Relaxed point defects in AgPtPS2 (Cmc21)

Each is one defect in a periodic cell, named by the atoms that it adds and removes. Nearby atoms may have rearranged, and its site needn't be the most stable one. Unless it was free, the lattice is the bulk crystal's, which may come from another functional.

One Ag vacancy (Ag11P12Pt12S24, charge -1), loosely relaxed in r2SCAN:
59
Lattice="11.0607 0 0 0 0 -11.5105 5.5303 8.6604 -5.7553" pbc="T T T"
Ag 5.575 8.201 -14.729
Ag 9.069 8.027 -14.351
Ag 12.94 8.025 -14.371
S 7.261 6.317 -13.623
S 11.026 6.338 -13.618
S 14.798 6.327 -13.626
P 5.539 3.992 -12.005
P 9.234 4.004 -11.984
P 12.906 4.007 -11.984
Ag 3.573 0.663 -11.361
Ag 7.564 0.657 -11.357
Pt 3.701 5.374 -11.41
Pt 7.381 5.371 -11.407
Pt 11.073 5.407 -11.409
S 9.217 6.908 -10.866
S 12.941 6.912 -10.87
S 5.55 6.895 -10.833
S 1.724 2.349 -10.743
S 5.558 2.329 -10.743
S 9.387 2.347 -10.738
P 3.673 4.631 -9.135
P 7.376 4.628 -9.133
P 11.052 4.658 -9.13
Ag 9.101 8.061 -8.604
Ag 12.913 8.056 -8.603
Ag 5.487 8.194 -8.644
Pt 5.522 3.25 -8.518
Pt 9.219 3.263 -8.514
Pt 12.885 3.271 -8.512
S 3.658 1.731 -7.985
S 7.372 1.727 -7.979
S 11.054 1.712 -7.939
S 7.314 6.296 -7.87
S 11.023 6.332 -7.86
S 14.742 6.303 -7.874
P 5.542 3.995 -6.247
P 9.218 4.012 -6.242
P 12.92 4.014 -6.241
Ag 3.668 0.612 -5.705
Ag 7.462 0.619 -5.697
Ag 11.108 0.589 -5.674
Pt 11.07 5.387 -5.653
Pt 3.72 5.378 -5.649
Pt 7.364 5.381 -5.645
S 5.543 6.968 -5.295
S 9.22 6.915 -5.121
S 12.937 6.91 -5.132
S 5.557 2.33 -4.984
S 1.854 2.359 -4.963
S 9.271 2.357 -4.964
P 3.687 4.649 -3.373
P 7.363 4.64 -3.375
P 11.053 4.653 -3.367
Pt 5.521 3.251 -2.755
Pt 9.217 3.274 -2.733
Pt 12.885 3.279 -2.731
S 3.658 1.735 -2.182
S 7.371 1.733 -2.176
S 11.047 1.788 -2.04

One Pt vacancy (Ag12P12Pt11S24, charge -2, atomic moments summing to 1.4 μB), loosely relaxed in r2SCAN:
59
Lattice="11.0607 0 0 0 0 -11.5105 5.5303 8.6604 -5.7553" pbc="T T T"
Ag 5.502 8.02 -14.285
Ag 9.498 7.975 -14.237
Ag 12.533 7.967 -14.13
S 7.394 6.307 -13.621
S 14.689 6.328 -13.62
S 11.024 6.091 -13.412
P 5.536 4.046 -12.016
P 9.184 3.971 -12.037
P 12.919 4.031 -12.036
Ag 7.234 0.53 -11.522
Ag 3.859 0.59 -11.39
Pt 3.688 5.433 -11.412
Pt 7.405 5.411 -11.403
Ag 11.101 0.698 -11.323
S 5.567 6.944 -10.888
S 9.296 6.861 -10.883
S 12.924 6.956 -10.903
S 9.145 2.338 -10.751
S 1.948 2.386 -10.749
S 5.573 2.39 -10.738
P 11.026 4.728 -9.189
P 3.666 4.695 -9.13
P 7.373 4.676 -9.125
Ag 9.105 8.169 -8.845
Ag 12.872 8.023 -8.675
Ag 5.545 8.081 -8.668
Pt 5.513 3.293 -8.509
Pt 9.2 3.292 -8.517
Pt 12.886 3.318 -8.515
S 11.051 1.781 -8.053
S 3.691 1.722 -8.012
S 7.315 1.711 -8.004
S 7.381 6.349 -7.851
S 10.99 6.327 -7.831
S 14.727 6.366 -7.843
P 5.531 4.02 -6.253
P 9.242 4.024 -6.266
P 12.903 4.042 -6.266
Ag 3.585 0.515 -5.819
Ag 11.162 0.618 -5.802
Ag 7.547 0.608 -5.728
Pt 3.698 5.405 -5.645
Pt 7.384 5.384 -5.649
Pt 11.074 5.397 -5.628
S 5.561 6.938 -5.102
S 1.892 2.362 -5.03
S 5.548 2.353 -5.008
S 9.277 2.354 -5.025
S 9.238 6.905 -5.049
S 12.913 6.901 -5.003
P 3.675 4.643 -3.371
P 7.376 4.63 -3.374
P 11.059 4.618 -3.344
Pt 9.201 3.221 -2.774
Pt 12.914 3.235 -2.768
Pt 5.521 3.269 -2.764
S 3.701 1.72 -2.168
S 7.329 1.709 -2.235
S 11.055 1.72 -2.177

One Pt vacancy (Ag12P12Pt11S24, charge -4), loosely relaxed in r2SCAN:
59
Lattice="11.0607 0 0 0 0 -11.5105 5.5303 8.6604 -5.7553" pbc="T T T"
Ag 5.472 8.004 -14.264
Ag 12.523 8.066 -14.303
Ag 9.432 8.002 -14.249
S 7.378 6.301 -13.62
S 14.665 6.308 -13.618
S 11.06 6.19 -13.539
P 5.541 4.04 -12.004
P 9.311 4.028 -11.993
P 12.827 4.047 -11.996
Ag 7.343 0.534 -11.47
Ag 3.852 0.59 -11.355
Pt 3.692 5.392 -11.412
Pt 7.403 5.392 -11.408
Ag 11.085 0.706 -11.257
S 9.3 6.86 -10.909
S 12.896 6.906 -10.913
S 5.56 6.984 -10.894
S 1.967 2.349 -10.746
S 9.122 2.326 -10.738
S 5.593 2.377 -10.73
P 11.025 4.722 -9.22
P 3.662 4.673 -9.141
P 7.373 4.673 -9.138
Ag 9.124 8.146 -8.842
Ag 5.536 8.14 -8.72
Ag 12.942 8.054 -8.727
Pt 5.512 3.286 -8.502
Pt 9.197 3.294 -8.509
Pt 12.88 3.303 -8.514
S 11.042 1.78 -8.063
S 3.693 1.725 -7.983
S 7.306 1.713 -7.932
S 7.359 6.347 -7.855
S 14.745 6.344 -7.852
S 11.009 6.316 -7.845
P 9.231 4.026 -6.274
P 12.892 4.026 -6.273
P 5.534 4.002 -6.243
Ag 3.572 0.532 -5.773
Ag 11.114 0.63 -5.829
Ag 7.661 0.55 -5.685
Pt 3.698 5.382 -5.647
Pt 7.376 5.384 -5.65
Pt 11.064 5.387 -5.639
S 5.547 6.936 -5.102
S 9.226 6.895 -5.078
S 12.921 6.876 -5.056
S 5.561 2.337 -4.994
S 1.86 2.359 -5.03
S 9.273 2.37 -5.027
P 3.666 4.626 -3.359
P 7.375 4.624 -3.362
P 11.054 4.648 -3.343
Pt 9.197 3.239 -2.755
Pt 12.906 3.24 -2.751
Pt 5.516 3.252 -2.753
S 3.685 1.707 -2.151
S 7.345 1.71 -2.198
S 11.044 1.74 -2.133

One Pt vacancy (Ag12P12Pt11S24, charge -1, atomic moments summing to 2.2 μB), loosely relaxed in r2SCAN:
59
Lattice="11.0607 0 0 0 0 -11.5105 5.5303 8.6604 -5.7553" pbc="T T T"
Ag 5.504 8.044 -14.315
Ag 9.489 7.925 -14.177
Ag 12.539 7.947 -14.099
S 7.376 6.313 -13.622
S 14.704 6.339 -13.619
S 11.041 6.084 -13.371
P 9.17 3.957 -12.037
P 12.945 4.026 -12.033
P 5.54 4.052 -12.015
Ag 7.219 0.506 -11.623
Ag 3.865 0.594 -11.387
Ag 11.084 0.695 -11.354
Pt 3.693 5.442 -11.403
Pt 7.409 5.413 -11.406
S 5.571 6.95 -10.874
S 9.304 6.867 -10.898
S 12.924 6.976 -10.865
S 9.131 2.333 -10.752
S 1.925 2.392 -10.747
S 5.584 2.392 -10.746
P 11.029 4.713 -9.196
P 3.678 4.681 -9.129
P 7.374 4.675 -9.128
Ag 9.087 8.183 -8.869
Ag 12.852 7.962 -8.579
Ag 5.585 8.079 -8.628
Pt 5.52 3.287 -8.508
Pt 9.2 3.291 -8.514
Pt 12.891 3.314 -8.508
S 3.696 1.706 -8.036
S 7.321 1.701 -8.016
S 11.054 1.791 -8.049
S 7.389 6.35 -7.853
S 14.759 6.359 -7.851
S 10.971 6.318 -7.837
P 5.53 4.023 -6.252
P 9.242 4.027 -6.265
P 12.908 4.044 -6.261
Ag 3.568 0.528 -5.822
Ag 11.148 0.618 -5.809
Ag 7.521 0.611 -5.741
Pt 7.388 5.396 -5.653
Pt 3.696 5.419 -5.645
Pt 11.075 5.402 -5.628
S 5.561 6.943 -5.109
S 1.886 2.366 -5.023
S 5.537 2.357 -5.006
S 9.273 2.35 -5.031
S 9.243 6.911 -5.034
S 12.904 6.913 -5
P 7.368 4.637 -3.38
P 3.682 4.652 -3.371
P 11.065 4.628 -3.344
Pt 9.201 3.231 -2.782
Pt 5.518 3.268 -2.765
Pt 12.919 3.251 -2.762
S 7.339 1.705 -2.289
S 3.691 1.724 -2.165
S 11.06 1.734 -2.189

One Pt vacancy (Ag12P12Pt11S24, charge -3, atomic moments summing to 0.7 μB), loosely relaxed in r2SCAN:
59
Lattice="11.0607 0 0 0 0 -11.5105 5.5303 8.6604 -5.7553" pbc="T T T"
Ag 5.484 8.012 -14.273
Ag 9.457 8.013 -14.263
Ag 12.511 7.982 -14.154
S 7.388 6.304 -13.627
S 14.675 6.315 -13.612
S 10.985 6.134 -13.474
P 5.548 4.042 -12.013
P 9.244 3.987 -12.035
P 12.843 4.042 -11.997
Ag 7.253 0.526 -11.511
Ag 3.882 0.586 -11.37
Pt 3.699 5.403 -11.413
Pt 7.427 5.405 -11.409
Ag 11.103 0.71 -11.3
S 9.298 6.883 -10.901
S 12.928 6.93 -10.901
S 5.593 6.957 -10.9
S 9.145 2.343 -10.749
S 1.978 2.353 -10.746
S 5.607 2.388 -10.731
P 11.019 4.729 -9.2
P 3.668 4.684 -9.137
P 7.38 4.682 -9.128
Ag 9.101 8.178 -8.854
Ag 12.879 8.016 -8.681
Ag 5.545 8.094 -8.693
Pt 5.518 3.292 -8.504
Pt 9.202 3.293 -8.508
Pt 12.881 3.318 -8.518
S 11.05 1.78 -8.055
S 3.695 1.739 -8.002
S 7.313 1.704 -7.99
S 7.381 6.356 -7.852
S 10.986 6.32 -7.831
S 14.736 6.357 -7.845
P 9.238 4.023 -6.266
P 12.901 4.038 -6.271
P 5.535 4.016 -6.248
Ag 3.547 0.535 -5.811
Ag 11.167 0.623 -5.811
Ag 7.548 0.585 -5.721
Pt 7.382 5.389 -5.652
Pt 3.699 5.396 -5.643
Pt 11.073 5.389 -5.629
S 5.556 6.94 -5.101
S 9.235 6.895 -5.07
S 5.544 2.345 -5.005
S 1.873 2.372 -5.027
S 9.271 2.351 -5.028
S 12.915 6.891 -5.01
P 3.671 4.632 -3.361
P 7.377 4.626 -3.375
P 11.064 4.63 -3.342
Pt 9.209 3.227 -2.777
Pt 5.525 3.26 -2.759
Pt 12.919 3.237 -2.745
S 7.34 1.704 -2.23
S 11.053 1.721 -2.165
S 3.701 1.717 -2.146

One Pt vacancy (Ag12P12Pt11S24, charge +1, atomic moments summing to 0.8 μB), loosely relaxed in r2SCAN:
59
Lattice="11.0607 0 0 0 0 -11.5105 5.5303 8.6604 -5.7553" pbc="T T T"
Ag 5.541 8.058 -14.325
Ag 9.586 7.773 -14.036
Ag 12.51 7.822 -13.98
S 7.402 6.329 -13.616
S 14.728 6.356 -13.642
S 11.134 5.83 -13.07
P 13.033 4.059 -12.155
P 9.095 3.951 -12.085
P 5.547 4.068 -12.032
Ag 7.166 0.547 -11.549
Ag 3.812 0.577 -11.504
Ag 11.087 0.655 -11.457
Pt 7.421 5.445 -11.399
Pt 3.691 5.487 -11.423
S 9.229 6.975 -10.867
S 12.954 7.042 -10.89
S 5.524 2.409 -10.772
S 9.202 2.396 -10.764
S 1.802 2.524 -10.806
S 5.565 6.92 -10.843
P 11.018 4.765 -9.155
P 3.67 4.704 -9.132
P 7.37 4.681 -9.117
Ag 9.11 8.063 -8.669
Ag 12.848 7.996 -8.606
Pt 5.513 3.29 -8.535
Pt 9.203 3.312 -8.513
Pt 12.879 3.348 -8.523
Ag 5.498 8.019 -8.532
S 3.685 1.682 -8.143
S 7.313 1.678 -8.107
S 11.056 1.807 -8.067
S 10.995 6.339 -7.775
S 7.37 6.354 -7.831
S 14.71 6.373 -7.843
P 5.537 4.034 -6.277
P 9.255 4.041 -6.254
P 12.908 4.054 -6.265
Ag 3.568 0.582 -5.905
Ag 11.089 0.575 -5.86
Ag 7.499 0.676 -5.809
Pt 3.701 5.423 -5.645
Pt 7.4 5.399 -5.638
Pt 11.083 5.423 -5.583
S 1.878 2.349 -5.057
S 5.568 6.941 -5.1
S 9.281 2.345 -5.033
S 5.539 2.372 -5.029
S 9.265 6.938 -4.944
S 12.906 6.934 -4.946
P 7.378 4.643 -3.386
P 3.712 4.658 -3.399
P 11.08 4.553 -3.315
Pt 9.196 3.204 -2.794
Pt 12.959 3.211 -2.816
Pt 5.54 3.279 -2.779
S 7.329 1.707 -2.27
S 11.074 1.708 -2.257
S 3.737 1.712 -2.243

One P vacancy (Ag12P11Pt12S24, charge -1), loosely relaxed in r2SCAN:
59
Lattice="11.0607 0 0 0 0 -11.5105 5.5303 8.6604 -5.7553" pbc="T T T"
Ag 9.36 8.209 -14.674
Ag 12.78 8.161 -14.576
Ag 5.501 8.004 -14.179
S 7.457 6.383 -13.58
S 14.629 6.384 -13.582
S 11.03 6.366 -13.549
P 9.227 4.037 -11.979
P 12.902 4.045 -11.982
P 5.538 4.078 -12.01
Ag 7.321 0.701 -11.614
Ag 3.745 0.758 -11.593
Ag 11.08 0.632 -11.408
Pt 3.678 5.431 -11.359
Pt 7.404 5.432 -11.363
Pt 11.073 5.413 -11.374
S 5.549 6.951 -10.859
S 1.883 2.379 -10.733
S 5.567 2.426 -10.727
S 9.203 2.371 -10.731
S 9.29 6.957 -10.66
S 12.872 6.952 -10.68
P 3.682 4.663 -9.1
P 7.365 4.666 -9.101
S 11.053 4.767 -9.048
Ag 5.511 8.151 -8.662
Pt 5.524 3.299 -8.478
Pt 9.184 3.269 -8.485
Pt 12.912 3.271 -8.488
Ag 9.544 7.692 -8.171
Ag 12.464 7.603 -8.145
S 11.045 1.76 -7.991
S 3.663 1.758 -7.903
S 7.372 1.759 -7.913
S 7.314 6.34 -7.832
S 14.748 6.342 -7.836
P 12.876 4.084 -6.252
P 5.542 4.061 -6.215
P 9.266 4.09 -6.247
Ag 11.082 0.674 -5.691
Pt 11.08 5.421 -5.685
Ag 3.66 0.628 -5.593
Ag 7.458 0.629 -5.597
Pt 3.7 5.427 -5.635
Pt 7.388 5.429 -5.628
S 9.282 6.994 -5.324
S 12.883 6.976 -5.256
S 1.852 2.421 -4.974
S 5.552 2.404 -4.983
S 9.253 2.422 -4.97
S 5.549 6.955 -5.026
P 3.662 4.694 -3.341
P 7.386 4.693 -3.333
P 11.043 4.698 -3.321
Pt 5.52 3.304 -2.75
Pt 9.199 3.295 -2.703
Pt 12.894 3.303 -2.707
S 7.292 1.64 -2.386
S 3.718 1.679 -2.382
S 11.046 1.784 -2.157

One S vacancy (Ag12P12Pt12S23, charge +2), loosely relaxed in r2SCAN:
59
Lattice="11.0607 0 0 0 0 -11.5105 5.5303 8.6604 -5.7553" pbc="T T T"
Ag 12.745 8.147 -14.476
Ag 9.332 8.153 -14.486
Ag 5.527 7.675 -14.191
S 7.537 6.326 -13.595
S 11.035 6.314 -13.611
S 14.572 6.336 -13.599
P 5.539 4.027 -11.999
P 9.24 3.991 -11.987
P 12.899 3.991 -11.992
Ag 3.718 0.615 -11.519
Ag 7.389 0.612 -11.501
Ag 11.079 0.635 -11.486
Pt 3.681 5.397 -11.412
Pt 7.394 5.403 -11.406
Pt 11.074 5.376 -11.401
S 5.538 6.963 -10.986
S 12.907 6.917 -10.864
S 9.251 6.906 -10.829
S 1.869 2.326 -10.694
S 9.242 2.328 -10.682
S 5.556 2.359 -10.738
P 3.737 4.674 -9.152
P 11.05 4.623 -9.121
P 7.306 4.678 -9.144
Ag 5.454 8.036 -8.659
Ag 12.857 8.034 -8.592
Pt 5.52 3.265 -8.49
Pt 9.182 3.305 -8.51
Pt 12.922 3.306 -8.519
Ag 9.159 8.035 -8.521
S 3.66 1.758 -7.925
S 7.373 1.753 -7.924
S 7.33 6.309 -7.866
S 11.034 6.308 -7.858
S 14.722 6.307 -7.877
P 9.226 4.034 -6.262
P 12.901 4.022 -6.265
P 5.54 4.024 -6.222
Ag 3.735 0.598 -5.665
Ag 7.353 0.619 -5.654
Ag 11.102 0.696 -5.585
Pt 3.695 5.394 -5.649
Pt 7.38 5.404 -5.639
Pt 11.066 5.393 -5.647
S 9.236 6.915 -5.131
S 12.918 6.908 -5.119
S 5.535 6.956 -5.088
S 1.868 2.35 -5.014
S 5.551 2.373 -4.959
S 9.234 2.356 -5.021
P 11.053 4.647 -3.375
P 3.659 4.658 -3.37
P 7.393 4.652 -3.365
Pt 9.221 3.25 -2.756
Pt 12.889 3.257 -2.755
Pt 5.523 3.298 -2.742
S 7.358 1.744 -2.234
S 11.057 1.718 -2.231
S 3.686 1.756 -2.246

One S vacancy (Ag12P12Pt12S23, charge +1, atomic moments summing to 0.7 μB), loosely relaxed in r2SCAN:
59
Lattice="11.0607 0 0 0 0 -11.5105 5.5303 8.6604 -5.7553" pbc="T T T"
Ag 9.359 8.147 -14.497
Ag 12.73 8.127 -14.452
Ag 5.519 7.874 -14.119
S 7.505 6.318 -13.615
S 11.029 6.294 -13.606
S 14.594 6.326 -13.615
P 5.526 4.034 -12.006
P 9.225 3.99 -11.984
P 12.898 3.986 -11.991
Ag 3.734 0.621 -11.495
Ag 7.408 0.609 -11.474
Ag 11.088 0.62 -11.425
Pt 3.68 5.406 -11.418
Pt 7.371 5.407 -11.412
Pt 11.068 5.362 -11.39
S 5.528 6.994 -11.012
S 9.244 6.888 -10.833
S 12.9 6.897 -10.845
S 1.879 2.327 -10.693
S 9.233 2.328 -10.686
S 5.556 2.37 -10.737
P 11.054 4.587 -9.109
P 3.739 4.691 -9.149
P 7.315 4.686 -9.142
Ag 5.492 8.057 -8.722
Ag 9.19 8.041 -8.554
Ag 12.823 8.044 -8.578
Pt 5.522 3.28 -8.492
Pt 9.188 3.301 -8.507
Pt 12.92 3.304 -8.516
S 7.367 1.748 -7.928
S 3.668 1.75 -7.927
S 7.314 6.326 -7.867
S 11.031 6.286 -7.857
S 14.749 6.332 -7.873
P 9.218 4.018 -6.269
P 12.896 4.014 -6.275
P 5.532 4.025 -6.229
Ag 3.791 0.573 -5.685
Ag 7.34 0.59 -5.668
Ag 11.111 0.734 -5.729
Pt 3.692 5.4 -5.65
Pt 7.373 5.402 -5.636
Pt 11.061 5.38 -5.643
S 9.234 6.908 -5.136
S 12.909 6.901 -5.118
S 1.878 2.347 -5.017
S 9.231 2.347 -5.018
S 5.551 2.376 -4.963
S 5.537 6.943 -5.023
P 3.659 4.649 -3.379
P 7.388 4.642 -3.369
P 11.053 4.632 -3.371
Pt 9.222 3.241 -2.751
Pt 12.883 3.245 -2.758
Pt 5.518 3.289 -2.739
S 3.681 1.749 -2.233
S 7.352 1.743 -2.218
S 11.053 1.705 -2.204

One S vacancy (Ag12P12Pt12S23, charge -1, atomic moments summing to 0.8 μB), loosely relaxed in r2SCAN:
59
Lattice="11.0607 0 0 0 0 -11.5105 5.5303 8.6604 -5.7553" pbc="T T T"
Ag 9.345 8.1 -14.645
Ag 12.749 8.034 -14.476
Ag 5.5 8.042 -14.287
S 11.017 6.318 -13.624
S 14.687 6.33 -13.619
S 7.423 6.356 -13.61
P 5.546 4.04 -12.008
P 9.249 4.015 -11.975
P 12.902 4.003 -11.991
Ag 3.699 0.692 -11.48
Ag 7.447 0.639 -11.379
Ag 11.098 0.589 -11.449
Pt 3.7 5.387 -11.393
Pt 7.406 5.397 -11.387
Pt 11.078 5.362 -11.37
S 5.554 6.923 -10.861
S 12.906 6.876 -10.828
S 1.861 2.345 -10.73
S 5.563 2.383 -10.736
S 9.265 2.355 -10.718
S 9.287 6.888 -10.728
P 3.671 4.618 -9.126
P 7.372 4.63 -9.122
P 11.059 4.802 -8.979
Ag 12.99 8.143 -8.74
Ag 5.329 8.059 -8.601
Pt 5.522 3.253 -8.497
Pt 9.215 3.271 -8.505
Pt 12.893 3.255 -8.511
Ag 9.232 7.898 -8.4
S 7.343 1.692 -7.982
S 11.044 1.766 -7.976
S 3.698 1.673 -7.941
S 7.293 6.31 -7.855
S 14.65 6.301 -7.855
P 9.247 4.023 -6.267
P 12.891 4.006 -6.273
P 5.543 4.007 -6.239
Ag 3.736 0.544 -5.697
Ag 7.369 0.574 -5.75
Ag 11.075 0.644 -5.683
Pt 3.694 5.372 -5.658
Pt 7.39 5.387 -5.658
Pt 11.08 5.351 -5.685
S 9.285 6.915 -5.325
S 12.887 6.892 -5.238
S 5.546 6.905 -5.078
S 1.889 2.35 -4.989
S 5.564 2.358 -4.971
S 9.211 2.365 -4.976
P 3.674 4.65 -3.371
P 7.391 4.672 -3.362
P 11.054 4.642 -3.35
Pt 5.531 3.289 -2.754
Pt 9.211 3.274 -2.721
Pt 12.899 3.257 -2.739
S 3.718 1.699 -2.279
S 7.334 1.731 -2.153
S 11.046 1.738 -2.198

One interstitial Ag atom (Ag13P12Pt12S24, charge +1), loosely relaxed in r2SCAN:
61
Lattice="11.0607 0 0 0 0 -11.5105 5.5303 8.6604 -5.7553" pbc="T T T"
Ag 13.301 8.375 -14.684
Ag 9.182 8.038 -14.252
Ag 5.39 8.068 -14.277
S 11.066 6.295 -13.573
S 7.329 6.368 -13.563
S 14.647 6.365 -13.573
Ag 11.447 8.551 -12.548
P 12.925 4.041 -11.961
P 5.554 4.06 -11.971
P 9.239 4.052 -11.958
Ag 7.376 0.687 -11.561
Ag 3.753 0.645 -11.437
Ag 11.078 0.644 -11.373
Pt 3.706 5.425 -11.368
Pt 7.403 5.423 -11.359
Pt 11.08 5.411 -11.356
S 5.561 6.922 -10.819
S 9.248 6.959 -10.796
S 12.94 6.973 -10.788
S 1.896 2.384 -10.699
S 5.583 2.402 -10.706
S 9.234 2.399 -10.688
P 3.713 4.682 -9.096
P 7.392 4.696 -9.081
P 11.072 4.687 -9.089
Ag 5.519 8.159 -8.627
Pt 5.558 3.309 -8.476
Pt 9.24 3.325 -8.454
Pt 12.915 3.313 -8.475
Ag 9.083 8.122 -8.53
Ag 12.874 7.979 -8.348
S 3.699 1.779 -7.957
S 11.072 1.782 -7.954
S 7.384 1.803 -7.79
S 14.801 6.347 -7.825
S 7.328 6.37 -7.812
S 10.982 6.356 -7.816
P 5.563 4.061 -6.212
P 9.261 4.092 -6.216
P 12.938 4.068 -6.224
Ag 11.218 0.566 -5.766
Ag 3.542 0.688 -5.637
Pt 3.728 5.432 -5.618
Pt 7.41 5.429 -5.607
Pt 11.096 5.448 -5.614
S 9.259 6.961 -5.051
S 12.964 6.967 -5.125
Ag 7.727 0.776 -5.04
S 5.576 6.94 -5.049
S 1.852 2.416 -4.944
S 5.557 2.41 -4.942
S 9.469 2.465 -4.925
P 11.088 4.667 -3.358
P 3.69 4.696 -3.339
P 7.392 4.701 -3.331
Pt 5.538 3.327 -2.721
Pt 9.244 3.328 -2.708
Pt 12.914 3.305 -2.713
S 7.383 1.788 -2.276
S 3.697 1.8 -2.177
S 11.066 1.788 -2.129

One interstitial Ag atom (Ag13P12Pt12S24, charge -1), loosely relaxed in r2SCAN:
61
Lattice="11.0607 0 0 0 0 -11.5105 5.5303 8.6604 -5.7553" pbc="T T T"
Ag 6.968 7.627 -15.794
Ag 9.49 8.136 -14.5
Ag 12.75 8.109 -14.453
Ag 15.9 8.193 -14.087
S 7.361 6.245 -13.648
S 11.035 6.245 -13.628
S 14.596 6.234 -13.571
P 5.568 3.973 -11.987
P 9.229 3.979 -12.035
P 12.944 3.996 -12.019
Ag 7.603 0.527 -11.492
Ag 3.852 0.577 -11.474
Ag 11.369 0.897 -11.523
Pt 3.716 5.346 -11.39
Pt 11.086 5.339 -11.419
Pt 7.4 5.356 -11.406
S 5.57 6.857 -10.879
S 12.922 6.875 -10.853
S 9.285 2.348 -10.779
S 9.257 6.855 -10.842
S 5.653 2.336 -10.703
S 2.041 2.367 -10.727
P 3.719 4.639 -9.108
P 7.397 4.634 -9.099
P 11.082 4.607 -9.14
Ag 5.516 8.015 -8.663
Ag 12.834 8.015 -8.589
Pt 9.253 3.236 -8.529
Pt 5.547 3.275 -8.466
Pt 12.949 3.253 -8.506
Ag 9.1 7.966 -8.524
S 11.088 1.774 -7.953
S 3.719 1.716 -7.903
S 7.375 1.732 -7.941
S 11.04 6.253 -7.858
S 14.718 6.311 -7.86
S 7.295 6.289 -7.773
P 9.278 3.884 -6.265
P 12.964 3.946 -6.242
P 5.545 4.081 -6.196
Ag 7.347 0.577 -5.688
Ag 11.114 0.556 -5.687
Pt 11.103 5.268 -5.65
Ag 3.778 0.545 -5.643
Pt 7.444 5.258 -5.616
Pt 3.655 5.401 -5.635
S 9.295 6.837 -5.148
S 12.81 6.851 -5.116
S 15.693 7.589 -5.075
S 9.262 2.214 -4.982
S 1.899 2.285 -4.986
S 5.525 2.363 -4.979
P 3.696 4.609 -3.384
P 7.372 4.58 -3.385
P 11.062 4.566 -3.394
Pt 9.216 3.202 -2.775
Pt 12.92 3.223 -2.766
Pt 5.535 3.227 -2.742
S 11.086 1.691 -2.295
S 3.689 1.687 -2.226
S 7.36 1.696 -2.206

One interstitial Pt atom (Ag12P12Pt13S24, charge +2), loosely relaxed in r2SCAN:
61
Lattice="11.0607 0 0 0 0 -11.5105 5.5303 8.6604 -5.7553" pbc="T T T"
Ag 13.056 8.272 -14.459
Ag 5.498 8.038 -14.285
Ag 9.335 8.042 -14.296
S 11.134 6.323 -13.577
S 7.404 6.359 -13.589
S 14.702 6.394 -13.562
Ag 11.378 8.482 -12.089
P 5.579 4.044 -11.988
P 9.249 4.02 -11.989
P 12.957 4.041 -11.964
Ag 7.409 0.719 -11.56
Ag 3.77 0.643 -11.455
Ag 11.144 0.671 -11.358
Pt 3.725 5.423 -11.374
Pt 7.425 5.403 -11.384
Pt 11.114 5.378 -11.365
S 5.596 6.904 -10.835
S 9.254 6.918 -10.757
S 12.96 6.952 -10.783
S 9.226 2.347 -10.715
S 1.927 2.387 -10.703
S 5.618 2.367 -10.726
P 3.719 4.681 -9.112
P 7.4 4.684 -9.102
P 11.087 4.672 -9.11
Ag 5.607 8.208 -8.729
Pt 5.563 3.316 -8.452
Pt 9.241 3.313 -8.459
Pt 12.928 3.317 -8.487
Ag 9.075 8.12 -8.496
Ag 12.907 7.943 -8.365
S 3.702 1.779 -7.968
S 11.091 1.776 -8.001
S 7.331 6.365 -7.84
S 11 6.355 -7.839
S 14.832 6.364 -7.848
S 7.398 1.82 -7.599
P 9.306 4.119 -6.252
P 5.525 4.137 -6.248
P 12.942 4.092 -6.239
Ag 3.175 0.468 -5.868
Ag 11.278 0.535 -5.83
Pt 3.714 5.477 -5.635
Pt 7.42 5.452 -5.625
Pt 11.116 5.462 -5.635
Pt 7.386 1.741 -5.175
S 5.591 6.959 -5.075
S 9.263 6.955 -5.079
S 12.949 7.024 -5.119
S 1.858 2.448 -4.955
S 5.23 2.44 -5.002
S 9.548 2.395 -5.004
P 7.402 4.702 -3.363
P 11.108 4.69 -3.359
P 3.678 4.745 -3.33
S 7.377 1.7 -2.765
Pt 5.509 3.34 -2.757
Pt 9.276 3.32 -2.764
Pt 12.923 3.328 -2.716
S 3.693 1.809 -2.191
S 11.086 1.792 -2.137

One interstitial Pt atom (Ag12P12Pt13S24, charge +4), loosely relaxed in r2SCAN:
61
Lattice="11.0607 0 0 0 0 -11.5105 5.5303 8.6604 -5.7553" pbc="T T T"
Pt 7.579 7.623 -15.731
Ag 12.96 8.101 -14.449
Ag 5.223 8.12 -14.304
Ag 9.397 8.06 -13.818
S 7.28 6.292 -13.737
S 11.12 6.315 -13.627
S 14.691 6.291 -13.61
P 5.555 4.019 -12.019
P 9.223 4.036 -12.024
P 12.909 4.059 -12.004
Ag 7.443 0.577 -11.502
Ag 11.039 0.779 -11.369
Pt 3.702 5.394 -11.401
Pt 7.391 5.419 -11.437
Pt 11.075 5.416 -11.408
Ag 3.645 0.948 -11.169
S 9.22 6.953 -10.958
S 5.549 6.906 -10.913
S 12.934 6.915 -10.841
S 1.759 2.44 -10.691
S 5.649 2.366 -10.73
S 9.17 2.395 -10.741
P 7.368 4.642 -9.165
P 3.718 4.663 -9.125
P 11.047 4.68 -9.138
Ag 5.563 8.101 -8.721
Ag 9.097 8.063 -8.714
Ag 12.942 7.986 -8.562
Pt 5.538 3.256 -8.513
Pt 9.217 3.282 -8.514
Pt 12.899 3.308 -8.486
S 7.379 1.736 -7.957
S 3.67 1.786 -7.957
S 11.04 1.797 -7.963
S 7.324 6.303 -7.894
S 11.046 6.36 -7.866
S 14.813 6.319 -7.823
P 5.512 3.928 -6.254
P 9.23 3.994 -6.258
P 12.903 4.014 -6.226
Ag 7.411 0.611 -5.689
Ag 10.936 0.595 -5.746
Pt 7.339 5.292 -5.726
Ag 3.567 0.731 -5.572
Pt 3.705 5.344 -5.619
Pt 11.077 5.398 -5.636
S 9.315 7.144 -5.565
S 5.52 7.045 -5.199
S 12.941 6.875 -5.116
S 5.561 2.285 -4.969
S 1.784 2.377 -4.954
S 9.239 2.352 -4.983
P 7.343 4.549 -3.425
P 3.678 4.597 -3.358
P 11.053 4.637 -3.38
Pt 9.215 3.255 -2.752
Pt 5.511 3.217 -2.743
Pt 12.894 3.256 -2.724
S 7.381 1.707 -2.236
S 11.04 1.733 -2.196
S 3.656 1.71 -2.135
